Relaxed point defects in MgHgZn2Se4 (I-42m)

Each is one defect in a periodic cell, named by the atoms that it adds and removes. Nearby atoms may have rearranged, and its site needn't be the most stable one. Unless it was free, the lattice is the bulk crystal's, which may come from another functional.

Se in place of one Mg atom (Hg6Mg5Se25Zn12, charge +2), relaxed in r2SCAN:
48
Lattice="2.9091 -8.7274 -5.9446 2.9091 8.7274 -5.9446 8.7274 -2.9091 5.9446" pbc="T T T"
Zn 5.879 -2.937 -8.892
Zn 8.736 -0.1 -8.887
Zn 5.723 2.927 -8.898
Se 4.307 -4.282 -7.563
Se 7.289 -1.497 -7.531
Se 4.317 1.485 -7.544
Hg 5.917 -5.721 -6.054
Mg 8.699 -2.923 -5.947
Hg 5.807 0.01 -5.885
Hg 11.49 0.133 -5.844
Hg 5.926 5.697 -5.85
Se 4.353 -7.287 -4.354
Se 10.099 -1.505 -4.352
Se 7.3 -4.321 -4.327
Se 13.085 -4.349 -4.328
Se 4.293 -1.506 -4.318
Se 7.33 1.515 -4.34
Se 4.312 4.291 -4.331
Zn 8.73 -5.802 -2.985
Zn 5.813 -2.892 -2.973
Zn 8.706 -0.001 -2.977
Zn 2.96 0.076 -3.017
Zn 5.835 2.894 -2.968
Zn 11.584 2.915 -2.989
Zn 8.726 5.752 -2.991
Zn 11.584 -2.831 -2.944
Se 7.195 -7.22 -1.667
Se 4.401 -4.439 -1.657
Se 10.183 -10.157 -1.582
Se 10.234 -4.409 -1.64
Se 1.495 -1.435 -1.596
Se 7.226 -1.418 -1.614
Se 4.439 1.394 -1.596
Se 10.242 1.396 -1.621
Se 7.217 4.418 -1.602
Hg 8.648 2.811 -0.084
Mg 5.811 -5.821 -0.021
Mg 11.628 -5.785 -0.01
Hg 8.734 -2.909 -0.03
Mg 5.848 -0.019 0.001
Mg 11.633 -0.011 -0.007
Se 11.631 5.811 -0.004
Se 10.216 -7.186 1.605
Se 7.236 -4.404 1.582
Se 4.446 -1.417 1.62
Se 10.223 -1.418 1.598
Se 7.226 1.393 1.636
Zn 8.798 0.028 2.939

Se in place of one Mg atom (Hg6Mg5Se25Zn12, charge -2), loosely relaxed in r2SCAN:
48
Lattice="2.9091 -8.7274 -5.9446 2.9091 8.7274 -5.9446 8.7274 -2.9091 5.9446" pbc="T T T"
Zn 5.845 -2.919 -8.852
Zn 5.974 2.718 -8.931
Se 4.396 -4.335 -7.475
Se 7.403 -1.515 -7.506
Se 4.345 1.48 -7.486
Mg 8.633 2.844 -5.985
Mg 2.909 -2.964 -5.938
Mg 8.787 -2.942 -5.938
Hg 5.828 -0.09 -5.917
Mg 2.915 2.895 -5.903
Hg 5.7 -6.009 -5.756
Hg 11.487 0.139 -5.673
Se 4.221 -7.583 -4.403
Se 7.289 -4.303 -4.372
Se 4.276 -1.521 -4.307
Se 7.313 1.443 -4.294
Se 4.331 4.275 -4.295
Se 13.361 -4.231 -4.248
Se 10.136 -1.577 -4.229
Zn 5.865 -8.758 -3.055
Zn 8.704 -5.796 -3.005
Zn 5.798 -2.948 -2.954
Zn 11.739 2.806 -2.961
Zn 11.757 -3.029 -2.914
Zn 2.823 -0.039 -2.898
Zn 8.728 -0.03 -2.888
Zn 5.782 2.847 -2.924
Zn 9.035 5.523 -2.851
Se 9.65 -9.362 -1.954
Se 7.132 -7.161 -1.662
Se 4.386 -4.447 -1.606
Se 10.226 -4.446 -1.576
Se 1.404 -1.516 -1.576
Se 7.2 -1.447 -1.558
Se 4.371 1.357 -1.561
Se 10.24 1.397 -1.568
Se 7.237 4.362 -1.622
Hg 2.922 -2.841 0.038
Hg 8.738 -2.917 0.072
Mg 5.795 -0.024 0.063
Hg 8.964 3.197 0.068
Se 7.24 1.618 1.418
Se 7.305 -4.653 1.474
Se 4.506 -1.56 1.643
Se 10.355 -7.309 1.68
Se 10.181 -1.363 1.66
Zn 8.715 0.27 2.918
Se 8.032 -2.639 4.489

Se in place of one Mg atom (Hg6Mg5Se25Zn12, charge +1, atomic moments summing to 0.7 μB), loosely relaxed in r2SCAN:
48
Lattice="2.9091 -8.7274 -5.9446 2.9091 8.7274 -5.9446 8.7274 -2.9091 5.9446" pbc="T T T"
Zn 8.71 -0.018 -8.888
Zn 5.809 2.902 -8.891
Zn 5.859 -2.919 -8.84
Se 4.346 -4.332 -7.508
Se 7.335 -1.501 -7.504
Se 4.321 1.515 -7.521
Mg 2.92 -2.898 -5.957
Hg 5.773 -5.881 -5.864
Mg 8.722 -2.939 -5.929
Hg 5.821 0.008 -5.914
Hg 11.534 0.083 -5.821
Hg 5.882 5.746 -5.844
Se 4.301 -7.337 -4.272
Se 7.31 -4.336 -4.328
Se 4.312 -1.504 -4.326
Se 10.119 -1.522 -4.315
Se 7.33 1.518 -4.336
Se 4.302 4.318 -4.316
Se 13.093 -4.363 -4.205
Zn 8.742 -5.803 -2.976
Zn 5.842 -2.896 -2.978
Zn 8.723 0.016 -2.964
Zn 3.005 0.124 -3.044
Zn 5.838 2.917 -2.963
Zn 11.59 2.871 -3.04
Zn 8.673 5.772 -3.043
Zn 11.622 -2.872 -2.909
Se 10.164 -10.149 -1.723
Se 1.504 -1.445 -1.744
Se 7.243 -7.234 -1.621
Se 4.404 -4.385 -1.62
Se 10.224 -4.413 -1.595
Se 7.23 -1.401 -1.61
Se 4.422 1.449 -1.582
Se 10.224 1.436 -1.605
Se 7.242 4.415 -1.595
Se 11.418 5.596 -0.43
Mg 5.808 -5.825 -0.032
Hg 8.723 -2.901 -0.014
Mg 5.83 0.007 -0.022
Mg 11.635 0.029 -0.015
Hg 8.732 2.919 0.039
Se 10.257 -7.225 1.602
Se 7.219 -4.411 1.571
Se 4.408 -1.373 1.597
Se 10.231 -1.388 1.578
Se 7.215 1.398 1.616
Zn 8.814 0.082 2.922

Se in place of one Mg atom (Hg6Mg5Se25Zn12, charge -1, atomic moments summing to 0.6 μB), loosely relaxed in r2SCAN:
48
Lattice="2.9091 -8.7274 -5.9446 2.9091 8.7274 -5.9446 8.7274 -2.9091 5.9446" pbc="T T T"
Zn 5.903 -2.948 -8.853
Zn 5.958 2.752 -8.921
Se 4.422 -4.321 -7.465
Se 7.397 -1.508 -7.509
Se 4.342 1.477 -7.519
Mg 8.664 2.914 -5.961
Mg 2.927 -2.932 -5.946
Mg 8.759 -2.947 -5.93
Hg 5.823 -0.063 -5.925
Mg 2.923 2.894 -5.945
Hg 5.712 -5.994 -5.754
Hg 11.494 0.201 -5.779
Se 4.228 -7.547 -4.372
Se 7.298 -4.318 -4.344
Se 10.179 -1.554 -4.306
Se 4.291 -1.512 -4.305
Se 7.33 1.464 -4.324
Se 4.338 4.262 -4.327
Se 13.305 -4.328 -4.237
Zn 5.844 -8.73 -3.023
Zn 8.733 -5.784 -2.985
Zn 11.738 -2.997 -2.956
Zn 5.807 -2.938 -2.954
Zn 8.752 -0.028 -2.954
Zn 11.712 2.818 -2.986
Zn 2.868 -0.016 -2.918
Zn 5.788 2.835 -2.947
Zn 8.873 5.577 -2.861
Se 9.862 -9.588 -2.014
Se 7.175 -7.159 -1.632
Se 4.371 -4.405 -1.599
Se 10.24 -4.422 -1.586
Se 1.372 -1.46 -1.621
Se 7.217 -1.416 -1.594
Se 4.377 1.371 -1.558
Se 10.237 1.394 -1.596
Se 7.202 4.325 -1.583
Hg 8.734 -2.889 0.011
Hg 2.885 -2.831 0.045
Mg 5.8 -0.033 0.043
Hg 8.891 3.057 0.084
Se 7.293 -4.522 1.544
Se 7.229 1.524 1.507
Se 10.339 -7.295 1.641
Se 4.453 -1.513 1.641
Se 10.219 -1.388 1.629
Zn 8.857 0.255 2.875
Se 7.817 -2.839 4.954

Se in place of one Hg atom (Hg5Mg6Se25Zn12, charge +2), relaxed in r2SCAN:
48
Lattice="2.9091 -8.7274 -5.9446 2.9091 8.7274 -5.9446 8.7274 -2.9091 5.9446" pbc="T T T"
Zn 5.745 -2.949 -8.935
Se 4.308 -4.343 -7.548
Se 7.311 -1.471 -7.512
Se 4.345 1.488 -7.516
Hg 5.815 -5.809 -5.932
Mg 8.787 -2.948 -5.903
Se 5.814 -0.006 -5.943
Se 4.316 -7.339 -4.352
Se 13.157 -4.324 -4.363
Se 4.366 -1.448 -4.376
Se 7.277 1.45 -4.383
Se 7.333 -4.323 -4.343
Se 10.192 -1.503 -4.331
Se 4.31 4.348 -4.341
Zn 5.866 -8.64 -2.994
Zn 2.987 -5.795 -3.019
Zn 8.746 -5.809 -2.97
Zn 11.619 -3.004 -3.001
Zn 2.857 0.09 -2.961
Zn 8.72 5.822 -2.962
Zn 5.91 -2.934 -2.942
Zn 8.764 -0.095 -2.933
Zn 5.725 2.929 -2.938
Se 1.431 -1.421 -1.663
Se 10.231 -10.249 -1.614
Se 7.258 -7.219 -1.592
Se 4.401 -4.363 -1.632
Se 10.217 -4.407 -1.583
Se 7.218 -1.404 -1.582
Se 4.396 1.394 -1.597
Se 10.211 1.411 -1.645
Se 7.211 4.385 -1.639
Mg 5.83 -5.784 -0.077
Hg 8.79 -8.725 -0.017
Mg 11.616 -5.854 -0.039
Hg 2.907 -2.863 0.004
Hg 8.685 -2.949 0.031
Mg 0.025 -0.016 -0.043
Mg 5.795 -0.007 0.029
Mg 11.582 0.049 0.034
Hg 8.696 2.889 0.017
Se 10.249 -7.226 1.628
Se 7.173 -4.442 1.613
Se 4.382 -1.411 1.644
Se 10.193 -1.403 1.581
Se 7.212 1.403 1.616
Zn 8.715 -5.816 2.949
Zn 8.702 -0.009 2.969

Se in place of one Hg atom (Hg5Mg6Se25Zn12, charge +1, atomic moments summing to 0.7 μB), loosely relaxed in r2SCAN:
48
Lattice="2.9091 -8.7274 -5.9446 2.9091 8.7274 -5.9446 8.7274 -2.9091 5.9446" pbc="T T T"
Zn 5.769 -2.909 -8.965
Zn 5.803 2.884 -8.951
Se 4.313 -4.308 -7.568
Se 7.345 -1.51 -7.63
Se 4.347 1.484 -7.563
Mg 8.748 -2.902 -5.976
Hg 5.787 -5.761 -5.907
Se 6.06 -0.262 -5.579
Se 4.304 -7.32 -4.381
Se 7.338 -4.287 -4.352
Se 13.131 -4.305 -4.382
Se 10.154 -1.482 -4.375
Se 4.286 4.328 -4.374
Se 4.313 -1.47 -4.255
Se 7.293 1.473 -4.266
Zn 5.831 -8.676 -3.031
Zn 8.737 -5.797 -2.984
Zn 11.662 -2.884 -2.999
Zn 5.873 -2.964 -2.909
Zn 8.784 -0.087 -2.905
Zn 2.821 0.115 -2.906
Zn 5.695 2.974 -2.922
Se 10.222 -10.227 -1.634
Se 7.232 -7.219 -1.63
Se 4.383 -4.425 -1.625
Se 10.231 -4.377 -1.628
Se 1.404 -1.43 -1.642
Se 7.229 -1.431 -1.571
Se 4.381 1.428 -1.569
Se 10.244 1.4 -1.621
Se 7.221 4.389 -1.636
Mg 5.796 -5.841 -0.06
Mg 11.641 -5.79 -0.06
Hg 8.769 -8.691 -0.022
Hg 8.71 -2.985 0.045
Hg 2.919 -2.898 -0.006
Mg 5.816 0.004 0
Mg 11.641 -0.034 -0.027
Hg 8.718 2.888 -0.003
Se 10.265 -7.192 1.58
Se 7.16 -4.459 1.605
Se 4.4 -1.405 1.592
Se 10.193 -1.395 1.584
Se 7.209 1.419 1.597
Zn 8.719 -5.836 2.934
Zn 5.797 -2.896 2.964
Zn 8.703 0.019 2.958
Mg 8.728 -2.912 5.896

Se in place of one Zn atom (Hg6Mg6Se25Zn11, charge +2), relaxed in r2SCAN:
48
Lattice="2.9091 -8.7274 -5.9446 2.9091 8.7274 -5.9446 8.7274 -2.9091 5.9446" pbc="T T T"
Zn 5.793 -2.921 -8.925
Zn 8.808 -0.076 -8.84
Se 4.291 -4.322 -7.567
Se 7.326 -1.535 -7.561
Se 4.328 1.413 -7.483
Hg 5.949 -5.678 -6.067
Hg 11.562 -0.105 -6.034
Mg 8.748 -2.926 -5.943
Mg 8.747 2.855 -5.925
Hg 5.969 -0.134 -5.814
Hg 5.632 5.942 -5.806
Se 4.467 -7.353 -4.393
Se 13.16 -4.312 -4.352
Se 7.339 -4.318 -4.321
Se 4.283 -1.521 -4.339
Se 10.132 -1.498 -4.329
Se 7.33 1.506 -4.312
Se 4.303 4.282 -4.302
Se 2.916 -5.825 -2.993
Zn 8.765 -5.82 -2.975
Zn 11.605 -2.966 -3.049
Zn 5.86 -2.864 -3.045
Zn 2.911 0.024 -2.99
Zn 8.72 -0.011 -2.954
Zn 8.719 5.796 -2.973
Zn 5.833 2.902 -2.94
Zn 11.519 2.988 -2.888
Se 10.233 -10.231 -1.634
Se 7.236 -7.207 -1.618
Se 10.224 -4.388 -1.604
Se 1.4 -1.382 -1.626
Se 7.209 -1.422 -1.606
Se 4.414 1.385 -1.613
Se 10.208 1.4 -1.596
Se 7.235 4.406 -1.604
Se 4.387 -4.334 -1.547
Mg 11.645 -5.801 -0.042
Hg 8.727 -2.886 0.003
Mg 5.828 0.006 -0.002
Mg 11.603 0.039 0.02
Hg 8.705 2.912 0.017
Se 10.088 -7.155 1.562
Se 7.208 -4.395 1.572
Se 4.428 -1.42 1.593
Se 10.233 -1.415 1.593
Se 7.226 1.405 1.607
Zn 8.726 -0.006 2.941
Mg 8.701 -2.903 5.917

Se in place of one Zn atom (Hg6Mg6Se25Zn11, charge +1, atomic moments summing to 0.7 μB), relaxed in r2SCAN:
48
Lattice="2.9091 -8.7274 -5.9446 2.9091 8.7274 -5.9446 8.7274 -2.9091 5.9446" pbc="T T T"
Zn 5.789 -2.916 -8.945
Zn 8.81 -0.116 -8.858
Se 6.133 2.587 -8.672
Se 4.262 -4.297 -7.579
Se 7.296 -1.53 -7.563
Se 4.179 1.324 -7.478
Hg 5.928 -5.644 -6.09
Mg 8.731 -2.915 -5.961
Mg 14.483 -2.904 -5.971
Hg 5.866 -0.068 -5.873
Hg 5.67 5.924 -5.859
Se 4.516 -7.416 -4.439
Se 13.12 -4.325 -4.364
Se 10.123 -1.483 -4.376
Se 7.324 1.515 -4.358
Se 7.326 -4.307 -4.33
Se 4.288 -1.516 -4.333
Se 4.299 4.288 -4.336
Zn 11.523 -2.997 -3.065
Zn 8.7 -5.854 -2.968
Zn 5.865 -2.834 -3.018
Zn 2.903 0.022 -2.995
Zn 8.743 0.015 -2.991
Zn 5.829 2.895 -2.972
Zn 8.73 5.815 -2.951
Se 10.196 -10.201 -1.592
Se 7.203 -7.243 -1.605
Se 10.168 -4.424 -1.616
Se 1.391 -1.359 -1.614
Se 7.24 -1.374 -1.62
Se 4.408 1.396 -1.619
Se 10.223 1.427 -1.626
Se 7.219 4.405 -1.618
Se 4.499 -4.25 -1.499
Hg 8.765 -8.663 0.039
Mg 5.866 -5.817 0.024
Mg 11.604 -5.795 -0.017
Hg 8.714 -2.881 -0.005
Mg 5.822 0.005 -0.013
Mg 11.586 0.029 -0.006
Hg 8.691 2.881 -0.011
Se 10.171 -7.134 1.606
Se 7.225 -4.371 1.61
Se 4.446 -1.437 1.587
Se 10.214 -1.4 1.601
Se 7.206 1.401 1.608
Zn 8.69 -5.764 2.983
Zn 8.696 -0.022 2.963

Mg in place of one Se atom (Hg6Mg7Se23Zn12, charge +2), relaxed in r2SCAN:
48
Lattice="2.9091 -8.7274 -5.9446 2.9091 8.7274 -5.9446 8.7274 -2.9091 5.9446" pbc="T T T"
Zn 5.779 -2.985 -8.966
Zn 9.148 -0.515 -8.612
Zn 5.312 3.321 -8.626
Se 4.375 -4.396 -7.56
Se 7.274 -1.525 -7.579
Se 4.295 1.453 -7.583
Mg 8.628 -3.025 -5.995
Hg 5.024 -6.604 -5.869
Hg 5.848 0.033 -5.879
Mg 8.687 2.871 -5.921
Hg 11.766 -0.354 -5.787
Hg 5.512 5.998 -5.789
Se 7.191 -4.452 -4.423
Se 13.269 -4.212 -4.388
Se 10.015 -1.582 -4.351
Se 4.305 -1.528 -4.423
Se 4.296 4.245 -4.364
Se 7.303 1.515 -4.307
Mg 5.57 -6.069 -3.316
Zn 8.822 -5.752 -3.084
Zn 5.883 -2.826 -3.087
Zn 11.614 -2.958 -3.05
Zn 3.007 0.028 -3.04
Zn 8.715 0.02 -2.957
Zn 11.547 2.941 -3.02
Zn 8.764 5.718 -3.029
Zn 5.787 2.895 -2.914
Se 10.23 -10.208 -1.714
Se 7.194 -7.244 -1.699
Se 4.391 -4.446 -1.704
Se 1.426 -1.4 -1.714
Se 10.238 -4.414 -1.644
Se 7.22 -1.413 -1.638
Se 10.238 1.419 -1.627
Se 4.312 1.467 -1.591
Se 7.24 4.416 -1.63
Mg 11.684 -5.854 -0.124
Hg 8.77 -2.872 -0.051
Mg 0.078 0.082 -0.123
Mg 5.819 0.079 -0.116
Mg 11.573 -0.056 -0.026
Hg 8.809 2.991 0.004
Se 10.113 -7.163 1.468
Se 7.235 -4.412 1.502
Se 4.507 -1.492 1.479
Se 7.244 1.445 1.511
Se 10.206 -1.432 1.602
Zn 8.749 0.103 2.895

Mg in place of one Se atom (Hg6Mg7Se23Zn12, charge +4), loosely relaxed in r2SCAN:
48
Lattice="2.9091 -8.7274 -5.9446 2.9091 8.7274 -5.9446 8.7274 -2.9091 5.9446" pbc="T T T"
Zn 5.866 -3.036 -8.968
Mg 5.875 0.059 -8.688
Zn 9.28 -0.421 -8.566
Zn 5.406 3.466 -8.573
Se 4.306 -4.304 -7.604
Se 7.357 -1.483 -7.491
Se 4.343 1.548 -7.497
Hg 6.168 -5.511 -6.288
Hg 11.602 -0.046 -5.958
Hg 5.774 5.758 -5.96
Mg 8.773 -2.972 -5.79
Hg 5.87 0.081 -5.409
Se 7.266 -4.341 -4.279
Se 13.223 -4.219 -4.293
Se 4.248 -1.533 -4.341
Se 10.124 -1.437 -4.324
Se 4.384 4.273 -4.323
Se 7.474 1.632 -4.249
Zn 8.785 -5.819 -3.02
Zn 11.485 -2.87 -2.971
Zn 5.797 -2.83 -2.97
Zn 2.895 0.051 -3.005
Zn 8.784 0.03 -2.895
Zn 5.887 2.941 -2.906
Se 10.181 -10.141 -1.703
Se 1.49 -1.456 -1.677
Se 7.259 -7.201 -1.65
Se 4.446 -4.401 -1.636
Se 10.2 -4.391 -1.63
Se 7.234 -1.374 -1.641
Se 4.461 1.373 -1.65
Se 10.342 1.465 -1.623
Se 7.253 4.534 -1.6
Mg 11.191 5.385 -0.552
Hg 8.506 2.7 -0.25
Mg 11.642 -5.784 -0.087
Hg 8.675 -2.894 -0.051
Mg 5.862 -5.799 -0.05
Mg 5.879 0.027 -0.007
Mg 11.563 0.059 0.106
Se 10.181 -7.174 1.473
Se 4.441 -1.46 1.473
Se 7.231 -4.39 1.556
Se 10.212 -1.453 1.569
Se 7.28 1.418 1.608
Zn 8.752 -5.749 2.852
Zn 5.858 -2.881 2.857
Zn 8.799 -0.029 2.907

Mg in place of one Se atom (Hg6Mg7Se23Zn12, charge -2), relaxed in r2SCAN:
48
Lattice="2.9091 -8.7274 -5.9446 2.9091 8.7274 -5.9446 8.7274 -2.9091 5.9446" pbc="T T T"
Zn 7.943 -0.646 -9.575
Zn 5.794 -2.931 -8.964
Se 4.145 -4.15 -7.703
Se 4.338 1.546 -7.603
Se 7.256 -1.709 -7.416
Hg 4.739 -6.385 -6.24
Hg 11.624 -0.089 -6.036
Hg 5.754 -0.021 -6.01
Mg 2.941 2.936 -5.978
Mg 8.636 -3.156 -5.874
Mg 3.397 -8.632 -5.66
Se 13.217 -4.204 -4.393
Se 10.068 -1.579 -4.391
Se 7.337 1.488 -4.422
Se 4.363 4.36 -4.394
Se 7.127 -4.548 -4.324
Se 4.313 -1.512 -4.32
Mg 5.501 -6.701 -3.644
Zn 3.102 -5.874 -3.142
Zn 11.667 -2.87 -2.994
Zn 8.726 -0.002 -3.027
Zn 5.831 2.878 -3.022
Zn 8.751 -5.759 -2.9
Zn 5.831 -2.955 -2.941
Zn 2.966 0.04 -2.921
Se 7.201 -7.157 -1.617
Se 10.237 -4.322 -1.587
Se 1.412 -1.398 -1.645
Se 7.225 -1.381 -1.627
Se 10.221 1.41 -1.635
Se 4.412 1.509 -1.606
Se 7.244 4.391 -1.631
Se 10.367 -10.308 -1.5
Se 4.356 -4.292 -1.506
Mg 5.776 0.04 -0.061
Mg 11.592 -5.798 0.019
Mg 5.835 -5.738 -0.014
Hg 8.733 -2.825 0.038
Hg 8.771 2.96 0.044
Hg 3.064 -2.645 0.104
Se 10.183 -7.265 1.567
Se 7.262 -4.398 1.609
Se 10.261 -1.349 1.619
Se 7.183 1.446 1.562
Se 4.617 -1.295 1.789
Zn 8.766 -5.83 2.954
Zn 5.925 -2.905 3.046
Zn 8.64 0.022 2.953

Mg in place of one Se atom (Hg6Mg7Se23Zn12, charge +1, atomic moments summing to 0.4 μB), relaxed in r2SCAN:
48
Lattice="2.9091 -8.7274 -5.9446 2.9091 8.7274 -5.9446 8.7274 -2.9091 5.9446" pbc="T T T"
Zn 5.786 -2.972 -8.972
Zn 5.549 3.123 -8.76
Zn 8.975 -0.316 -8.701
Se 4.388 -4.364 -7.555
Se 7.279 -1.543 -7.566
Se 4.298 1.461 -7.583
Mg 2.963 -2.935 -6.053
Hg 4.847 -6.759 -5.964
Mg 8.618 -3.044 -5.972
Hg 5.836 0.011 -5.91
Mg 8.71 2.899 -5.908
Hg 5.621 5.952 -5.862
Hg 11.735 -0.236 -5.839
Se 7.167 -4.477 -4.396
Se 13.238 -4.229 -4.391
Se 10.037 -1.579 -4.376
Se 4.312 -1.526 -4.391
Se 4.312 4.272 -4.377
Se 7.312 1.505 -4.33
Mg 5.498 -6.14 -3.334
Zn 8.809 -5.756 -3.06
Zn 11.62 -2.934 -3.044
Zn 5.887 -2.842 -3.047
Zn 3.009 0.04 -3.003
Zn 8.722 -0.002 -2.983
Zn 11.579 2.911 -3.019
Zn 8.719 5.774 -3.017
Zn 5.786 2.886 -2.938
Se 10.206 -10.207 -1.717
Se 1.421 -1.422 -1.727
Se 7.25 -7.221 -1.628
Se 4.409 -4.382 -1.625
Se 10.242 -4.399 -1.635
Se 7.231 -1.401 -1.621
Se 10.227 1.409 -1.639
Se 4.338 1.486 -1.578
Se 7.225 4.413 -1.633
Mg 5.814 0.083 -0.098
Hg 8.771 -2.866 -0.02
Mg 11.599 -0.029 -0.033
Hg 8.782 2.972 -0.008
Se 10.185 -7.19 1.521
Se 7.232 -4.395 1.548
Se 4.465 -1.421 1.526
Se 7.248 1.438 1.536
Se 10.235 -1.411 1.606
Zn 8.767 0.096 2.931
Mg 8.752 -2.881 5.791

Mg in place of one Se atom (Hg6Mg7Se23Zn12, charge +3, atomic moments summing to 0.3 μB), relaxed in r2SCAN:
48
Lattice="2.9091 -8.7274 -5.9446 2.9091 8.7274 -5.9446 8.7274 -2.9091 5.9446" pbc="T T T"
Mg 6.116 0.281 -9.002
Zn 5.833 -3.005 -8.943
Zn 9.044 -0.222 -8.714
Zn 5.581 3.268 -8.701
Se 4.284 -4.314 -7.58
Se 7.294 -1.494 -7.5
Se 4.357 1.479 -7.518
Hg 6.137 -5.529 -6.234
Hg 11.605 -0.043 -5.935
Mg 2.885 2.934 -5.887
Hg 5.78 5.779 -5.933
Mg 8.754 -2.934 -5.838
Hg 5.862 0.045 -5.613
Se 7.287 -4.327 -4.277
Se 13.202 -4.24 -4.302
Se 4.278 -1.52 -4.331
Se 10.128 -1.464 -4.31
Se 7.416 1.577 -4.275
Se 4.354 4.284 -4.319
Zn 8.766 -5.83 -2.984
Zn 11.528 -2.897 -2.955
Zn 5.799 -2.842 -2.955
Zn 2.893 0.031 -3.006
Zn 8.762 0.024 -2.911
Zn 5.864 2.92 -2.928
Se 10.171 -10.162 -1.682
Se 1.471 -1.463 -1.672
Se 7.253 -7.21 -1.611
Se 4.438 -4.392 -1.602
Se 10.207 -4.407 -1.609
Se 7.232 -1.381 -1.618
Se 4.44 1.369 -1.633
Se 10.316 1.435 -1.612
Se 7.228 4.499 -1.6
Mg 11.354 5.542 -0.405
Hg 8.573 2.76 -0.181
Mg 5.847 -5.806 -0.019
Mg 11.638 -5.792 -0.036
Hg 8.686 -2.898 -0.022
Mg 5.86 0.017 0.007
Se 10.2 -7.206 1.522
Se 4.417 -1.43 1.528
Se 7.226 -4.397 1.583
Se 10.224 -1.43 1.578
Se 7.264 1.422 1.615
Zn 8.733 -5.792 2.887
Zn 5.825 -2.897 2.894
Zn 8.768 -0.032 2.924

Mg in place of one Se atom (Hg6Mg7Se23Zn12, charge -1, atomic moments summing to 0.5 μB), relaxed in r2SCAN:
48
Lattice="2.9091 -8.7274 -5.9446 2.9091 8.7274 -5.9446 8.7274 -2.9091 5.9446" pbc="T T T"
Zn 8.054 -0.456 -9.372
Zn 5.803 -2.924 -9
Se 4.156 -4.155 -7.754
Se 4.32 1.492 -7.573
Se 7.258 -1.738 -7.422
Hg 4.833 -6.286 -6.198
Hg 11.613 -0.165 -6.02
Hg 5.831 -0.04 -5.975
Mg 2.917 2.913 -5.96
Mg 8.664 -3.167 -5.884
Mg 3.431 -8.526 -5.631
Se 13.273 -4.184 -4.425
Se 10.064 -1.587 -4.374
Se 4.303 -1.521 -4.35
Se 7.345 1.495 -4.4
Se 4.365 4.335 -4.405
Se 7.131 -4.539 -4.332
Mg 5.442 -6.554 -3.565
Zn 2.837 -5.761 -3
Zn 5.843 -2.915 -2.996
Zn 11.679 -2.919 -3.035
Zn 2.969 0.027 -2.952
Zn 8.719 -0.003 -3.002
Zn 5.831 2.886 -3.003
Zn 8.752 -5.783 -2.919
Se 7.213 -7.213 -1.642
Se 4.413 -4.407 -1.595
Se 10.234 -4.339 -1.618
Se 1.447 -1.378 -1.586
Se 7.197 -1.379 -1.626
Se 10.237 1.403 -1.629
Se 4.381 1.508 -1.625
Se 7.264 4.381 -1.628
Se 10.367 -10.302 -1.517
Mg 5.739 0.047 -0.062
Mg 5.895 -5.798 0.005
Mg 11.605 -5.806 -0.027
Hg 8.729 -2.835 -0.002
Hg 8.804 2.959 0.045
Hg 3.02 -2.763 0.058
Se 10.153 -7.23 1.547
Se 7.181 1.449 1.536
Se 7.275 -4.392 1.611
Se 10.236 -1.376 1.614
Se 4.532 -1.38 1.704
Zn 8.626 0.023 2.93
Zn 8.759 -5.793 2.998
Zn 5.908 -2.908 3.031

Hg in place of one Se atom (Hg7Mg6Se23Zn12, charge +2), relaxed in r2SCAN:
48
Lattice="2.9091 -8.7274 -5.9446 2.9091 8.7274 -5.9446 8.7274 -2.9091 5.9446" pbc="T T T"
Zn 5.82 -2.921 -8.969
Zn 5.483 3.249 -8.65
Zn 9.049 -0.367 -8.627
Se 4.265 -4.294 -7.6
Se 4.318 1.473 -7.556
Se 7.285 -1.534 -7.522
Hg 6.09 -5.53 -6.257
Mg 8.722 2.896 -5.954
Mg 8.718 -2.944 -5.906
Hg 11.599 -0.08 -5.904
Hg 5.858 0.055 -5.874
Hg 5.743 5.769 -5.905
Se 4.31 -1.483 -4.37
Se 7.285 -4.352 -4.292
Se 13.183 -4.26 -4.335
Se 10.096 -1.505 -4.315
Se 7.356 1.518 -4.316
Se 4.305 4.266 -4.32
Hg 4.444 -7.197 -4.138
Zn 8.774 -5.865 -2.998
Zn 5.785 -2.852 -2.991
Zn 11.605 -2.912 -2.996
Zn 2.898 0.004 -3.017
Zn 5.852 2.897 -2.964
Zn 11.591 2.934 -2.988
Zn 8.742 5.771 -2.992
Zn 8.732 0.018 -2.93
Se 10.198 -10.188 -1.646
Se 7.227 -7.241 -1.624
Se 4.412 -4.402 -1.621
Se 10.208 -4.412 -1.637
Se 1.451 -1.439 -1.636
Se 7.219 -1.416 -1.621
Se 4.423 1.361 -1.628
Se 10.251 1.419 -1.6
Se 7.224 4.422 -1.597
Mg 11.499 5.682 -0.211
Mg 11.633 -5.773 -0.029
Hg 8.715 -2.913 -0.02
Mg 5.862 0.004 -0.007
Mg 11.612 -0.026 -0.001
Hg 8.76 2.935 -0.012
Se 10.171 -7.18 1.535
Se 4.442 -1.465 1.541
Se 7.222 -4.413 1.574
Se 10.217 -1.433 1.589
Se 7.26 1.416 1.573
Zn 8.731 -0.022 2.909
